Relaxed crystal structures

MgRh3B2 (P6/mmm), relaxed in r2SCAN:
{"group": "P6/mmm", "cell": {"a": 5.494, "c": 2.868}, "sites": [["Mg", "1a", 0, 0, 0], ["Rh", "3g", 0.5, 0, 0.5], ["B", "2c", "1/3", "2/3", 0]]}

La3Mg4Rh4 (Immm), relaxed in r2SCAN:
{"group": "Immm", "cell": {"a": 4.04, "b": 8.011, "c": 14.675}, "sites": [["La", "2a", 0, 0, 0], ["La", "4j", 0.5, 0, 0.3852], ["Mg", "8l", 0, 0.3128, 0.324], ["Rh", "4h", 0, 0.199, 0.5], ["Rh", "4i", 0, 0, 0.2386]]}

MgTiRh (P4/nmm), relaxed in r2SCAN:
{"group": "P4/nmm", "origin": 2, "cell": {"a": 3.098, "c": 10.151}, "sites": [["Mg", "2c", 0.25, 0.25, 0.1096], ["Ti", "2c", 0.25, 0.25, 0.4112], ["Rh", "2c", 0.25, 0.25, 0.7247]]}

Mg5Rh6Ge (Immm), relaxed in r2SCAN:
{"group": "Immm", "cell": {"a": 4.336, "b": 6.152, "c": 12.989}, "sites": [["Mg", "2a", 0, 0, 0], ["Mg", "4i", 0, 0, 0.3261], ["Mg", "4j", 0.5, 0, 0.1649], ["Rh", "4h", 0, 0.2333, 0.5], ["Rh", "8l", 0, 0.2586, 0.1608], ["Ge", "2d", 0.5, 0, 0.5]]}

Mg2Rh3Bi (P-3m1), relaxed in r2SCAN:
{"group": "P-3m1", "cell": {"a": 4.49, "c": 5.499}, "sites": [["Mg", "2d", "1/3", "2/3", 0.1492], ["Rh", "1a", 0, 0, 0], ["Rh", "2d", "1/3", "2/3", 0.6648], ["Bi", "1b", 0, 0, 0.5]]}

Mg5NbRh6 (Cmmm), relaxed in r2SCAN:
{"group": "Cmmm", "cell": {"a": 4.389, "b": 13.101, "c": 6.227}, "sites": [["Mg", "2a", 0, 0, 0], ["Mg", "4i", 0, 0.3331, 0], ["Mg", "4j", 0, 0.3292, 0.5], ["Nb", "2d", 0, 0, 0.5], ["Rh", "4l", 0, 0.5, 0.2567], ["Rh", "8n", 0, 0.1623, 0.2529]]}

Mg5NbRh6 (P-3m1), relaxed in r2SCAN:
{"group": "P-3m1", "cell": {"a": 4.403, "c": 10.694}, "sites": [["Nb", "1a", 0, 0, 0], ["Mg", "1b", 0, 0, 0.5], ["Mg", "2d", "1/3", "2/3", 0.8268], ["Mg", "2d", "1/3", "2/3", 0.3354], ["Rh", "2d", "1/3", "2/3", 0.0782], ["Rh", "2c", 0, 0, 0.2405], ["Rh", "2d", "1/3", "2/3", 0.5846]]}
